Relaxed surfaces of WB2 (P63/mmc)

Miller indices refer to the conventional cell with roughly a = 2.9 Å, c = 7.7 Å. A slab's termination, or an adsorbate's site, needn't be the most stable one. Unless it was free, the lattice is the bulk crystal's, which may come from another functional.

A (10-10) slab (16 B and 8 W atoms), relaxed in r2SCAN:
24
Lattice="2.9244 0 0 0 7.7214 0 0 0 23.1822" pbc="T T F"
W 1.462 1.93 7.583
B 1.462 4.208 7.602
B 1.462 7.374 7.602
B 0 0.315 8.051
B 0 3.545 8.051
W 0 5.791 8.218
W 0 1.93 9.903
B 0 4.203 9.934
B 0 7.379 9.934
B 1.462 0.312 10.736
B 1.462 3.548 10.736
W 1.462 5.791 10.756
W 1.462 1.93 12.426
B 1.462 4.173 12.446
B 1.462 7.409 12.446
B 0 0.343 13.248
B 0 3.518 13.248
W 0 5.791 13.279
W 0 1.93 14.964
B 0 4.176 15.131
B 0 7.406 15.131
B 1.462 0.348 15.58
B 1.462 3.513 15.58
W 1.462 5.791 15.599

A (10-10) slab with H2O added as an adsorbate (48 B, 2 H, 1 O and 24 W atoms), relaxed in r2SCAN with the first 36 atoms held:
75
Lattice="2.9244 7.7214 0 -8.7733 0 0 0 0 23.1822" pbc="T T F"
W -7.311 1.93 6.333
W -4.387 1.93 6.333
W -1.462 1.93 6.333
B -4.387 4.208 6.352
B -1.462 4.208 6.352
B 1.462 4.208 6.352
B -4.387 7.374 6.352
B -1.462 7.374 6.352
B 1.462 7.374 6.352
B -5.849 0.315 6.801
B -2.924 0.315 6.801
B 0 0.315 6.801
B -5.849 3.545 6.801
B -2.924 3.545 6.801
B 0 3.545 6.801
W -5.849 5.791 6.968
W -2.924 5.791 6.968
W 0 5.791 6.968
W -5.849 1.93 8.653
W -2.924 1.93 8.653
W 0 1.93 8.653
B -5.849 4.203 8.684
B -2.924 4.203 8.684
B 0 4.203 8.684
B -5.849 7.379 8.684
B -2.924 7.379 8.684
B 0 7.379 8.684
B -7.311 0.312 9.486
B -4.387 0.312 9.486
B -1.462 0.312 9.486
B -7.311 3.548 9.486
B -4.387 3.548 9.486
B -1.462 3.548 9.486
W -4.387 5.791 9.506
W -1.462 5.791 9.506
W 1.462 5.791 9.506
W -7.312 1.931 11.178
W -4.385 1.93 11.176
W -1.462 1.932 11.172
B -4.388 4.173 11.196
B -1.461 4.173 11.196
B 1.462 4.172 11.201
B -4.385 7.41 11.193
B -1.463 7.41 11.194
B 1.463 7.408 11.194
B -5.849 0.345 12.004
B -2.924 0.335 12.001
B -0.001 0.337 12.001
B -5.848 3.517 12.004
B -2.924 3.52 11.999
B -0.001 3.519 12.002
W -5.852 5.79 12.033
W -2.924 5.796 12.016
W 0.004 5.791 12.033
W -5.852 1.928 13.718
W -2.928 1.928 13.713
W 0.006 1.931 13.71
B -0.005 7.394 13.849
B -5.856 4.184 13.883
B -2.924 4.175 13.868
B 0.005 4.184 13.881
B -5.844 7.395 13.85
B -2.924 7.41 13.866
B -1.463 0.356 14.251
B -4.388 3.515 14.313
B -1.461 3.509 14.319
W -4.373 5.796 14.35
B -7.314 0.336 14.361
B -4.384 0.336 14.364
B -7.311 3.518 14.355
W -1.476 5.795 14.353
W 1.46 5.788 14.407
O 1.456 6.289 16.696
H 2.235 6.845 16.83
H 0.696 6.872 16.821

A (10-10) slab with H2O added as an adsorbate (48 B, 2 H, 1 O and 24 W atoms), relaxed in r2SCAN with the first 36 atoms held:
75
Lattice="2.9244 7.7214 0 -8.7733 0 0 0 0 23.1822" pbc="T T F"
W -7.311 1.93 6.333
W -4.387 1.93 6.333
W -1.462 1.93 6.333
B -4.387 4.208 6.352
B -1.462 4.208 6.352
B 1.462 4.208 6.352
B -4.387 7.374 6.352
B -1.462 7.374 6.352
B 1.462 7.374 6.352
B -5.849 0.315 6.801
B -2.924 0.315 6.801
B 0 0.315 6.801
B -5.849 3.545 6.801
B -2.924 3.545 6.801
B 0 3.545 6.801
W -5.849 5.791 6.968
W -2.924 5.791 6.968
W 0 5.791 6.968
W -5.849 1.93 8.653
W -2.924 1.93 8.653
W 0 1.93 8.653
B -5.849 4.203 8.684
B -2.924 4.203 8.684
B 0 4.203 8.684
B -5.849 7.379 8.684
B -2.924 7.379 8.684
B 0 7.379 8.684
B -7.311 0.312 9.486
B -4.387 0.312 9.486
B -1.462 0.312 9.486
B -7.311 3.548 9.486
B -4.387 3.548 9.486
B -1.462 3.548 9.486
W -4.387 5.791 9.506
W -1.462 5.791 9.506
W 1.462 5.791 9.506
W -7.313 1.928 11.178
W -4.385 1.932 11.178
W -1.462 1.93 11.178
B -4.388 4.171 11.188
B -1.462 4.173 11.198
B 1.462 4.173 11.197
B -4.385 7.411 11.188
B -1.462 7.409 11.197
B 1.462 7.409 11.198
B -5.847 0.343 12
B -2.924 0.33 12.018
B -0.002 0.338 12.001
B -5.85 3.518 12
B -2.922 3.523 12.001
B 0 3.531 12.018
W -5.851 5.789 12.011
W -2.922 5.793 12.011
W 0 5.791 12.035
W -5.849 1.93 13.711
W -2.92 1.926 13.715
W -0.003 1.935 13.715
B 0 4.181 13.804
B 0.001 7.401 13.803
B -5.865 4.18 13.866
B -2.908 4.183 13.878
B -5.865 7.399 13.875
B -2.907 7.402 13.867
B -7.313 0.34 14.29
B -4.384 3.519 14.288
W -4.386 5.791 14.294
B -4.376 0.337 14.38
B -1.472 0.335 14.374
B -7.321 3.524 14.38
B -1.452 3.525 14.373
W -1.458 5.796 14.43
W 1.459 5.787 14.431
O -0.004 5.793 16.377
H -0.004 5.001 16.931
H -0.001 6.584 16.931

A (10-10) slab with NH3 added as an adsorbate (48 B, 3 H, 1 N and 24 W atoms), relaxed in r2SCAN with the first 36 atoms held:
76
Lattice="2.9244 7.7214 0 -8.7733 0 0 0 0 23.1822" pbc="T T F"
W -7.311 1.93 6.333
W -4.387 1.93 6.333
W -1.462 1.93 6.333
B -4.387 4.208 6.352
B -1.462 4.208 6.352
B 1.462 4.208 6.352
B -4.387 7.374 6.352
B -1.462 7.374 6.352
B 1.462 7.374 6.352
B -5.849 0.315 6.801
B -2.924 0.315 6.801
B 0 0.315 6.801
B -5.849 3.545 6.801
B -2.924 3.545 6.801
B 0 3.545 6.801
W -5.849 5.791 6.968
W -2.924 5.791 6.968
W 0 5.791 6.968
W -5.849 1.93 8.653
W -2.924 1.93 8.653
W 0 1.93 8.653
B -5.849 4.203 8.684
B -2.924 4.203 8.684
B 0 4.203 8.684
B -5.849 7.379 8.684
B -2.924 7.379 8.684
B 0 7.379 8.684
B -7.311 0.312 9.486
B -4.387 0.312 9.486
B -1.462 0.312 9.486
B -7.311 3.548 9.486
B -4.387 3.548 9.486
B -1.462 3.548 9.486
W -4.387 5.791 9.506
W -1.462 5.791 9.506
W 1.462 5.791 9.506
W -7.312 1.931 11.175
W -4.385 1.93 11.177
W -1.462 1.929 11.174
B -4.387 4.171 11.192
B -1.462 4.174 11.198
B 1.462 4.171 11.193
B -4.385 7.41 11.195
B -1.462 7.409 11.203
B 1.461 7.411 11.194
B -5.849 0.341 12.005
B -2.924 0.341 12.005
B 0 0.342 11.997
B -5.849 3.515 12.001
B -2.923 3.524 12.004
B 0 3.525 12.004
W -5.849 5.787 12.012
W -2.921 5.792 12.029
W -0.003 5.79 12.029
W -5.845 1.93 13.718
W -2.928 1.93 13.712
W 0.002 1.934 13.713
B -5.849 4.171 13.867
B -2.924 4.187 13.858
B 0.001 4.189 13.852
B -5.849 7.409 13.865
B -2.914 7.396 13.874
B -0.006 7.398 13.876
B -7.308 0.344 14.315
B -1.464 0.35 14.322
B -4.383 3.522 14.346
B -1.461 3.513 14.292
W -4.401 5.789 14.339
W 1.477 5.79 14.343
B -4.386 0.338 14.37
B -7.314 3.523 14.351
W -1.46 5.795 14.436
N -1.44 5.452 16.717
H -2.267 4.939 17.002
H -0.63 4.898 16.974
H -1.41 6.319 17.239

A (10-10) slab with NH3 added as an adsorbate (48 B, 3 H, 1 N and 24 W atoms), relaxed in r2SCAN with the first 36 atoms held:
76
Lattice="2.9244 7.7214 0 -8.7733 0 0 0 0 23.1822" pbc="T T F"
W -7.311 1.93 6.333
W -4.387 1.93 6.333
W -1.462 1.93 6.333
B -4.387 4.208 6.352
B -1.462 4.208 6.352
B 1.462 4.208 6.352
B -4.387 7.374 6.352
B -1.462 7.374 6.352
B 1.462 7.374 6.352
B -5.849 0.315 6.801
B -2.924 0.315 6.801
B 0 0.315 6.801
B -5.849 3.545 6.801
B -2.924 3.545 6.801
B 0 3.545 6.801
W -5.849 5.791 6.968
W -2.924 5.791 6.968
W 0 5.791 6.968
W -5.849 1.93 8.653
W -2.924 1.93 8.653
W 0 1.93 8.653
B -5.849 4.203 8.684
B -2.924 4.203 8.684
B 0 4.203 8.684
B -5.849 7.379 8.684
B -2.924 7.379 8.684
B 0 7.379 8.684
B -7.311 0.312 9.486
B -4.387 0.312 9.486
B -1.462 0.312 9.486
B -7.311 3.548 9.486
B -4.387 3.548 9.486
B -1.462 3.548 9.486
W -4.387 5.791 9.506
W -1.462 5.791 9.506
W 1.462 5.791 9.506
W -7.311 1.931 11.18
W -4.386 1.932 11.178
W -1.463 1.929 11.176
B -4.385 4.173 11.193
B -1.465 4.172 11.192
B 1.462 4.173 11.188
B -4.39 7.41 11.201
B -1.459 7.411 11.201
B 1.462 7.411 11.194
B -5.849 0.341 12.003
B -2.921 0.339 12.027
B -0.004 0.339 12.024
B -5.847 3.516 11.998
B -2.924 3.525 12.001
B -0.002 3.522 11.995
W -5.855 5.792 12.034
W -2.923 5.791 12.033
W 0.003 5.793 12.031
W -5.845 1.92 13.715
W -2.934 1.938 13.702
W 0.007 1.932 13.699
B -2.917 4.17 13.829
B -0.012 4.157 13.822
B -5.843 4.156 13.858
B -5.88 7.415 13.882
B -2.923 7.391 13.913
B 0.03 7.416 13.877
B -7.321 0.334 14.327
B -4.375 0.335 14.331
B -7.316 3.506 14.332
B -4.379 3.518 14.344
W 1.46 5.739 14.316
B -1.463 3.514 14.387
W -4.389 5.769 14.369
W -1.456 5.767 14.386
B -1.464 0.34 14.612
N -1.465 0.497 16.246
H -1.464 1.485 16.505
H -2.298 0.058 16.642
H -0.632 0.061 16.644
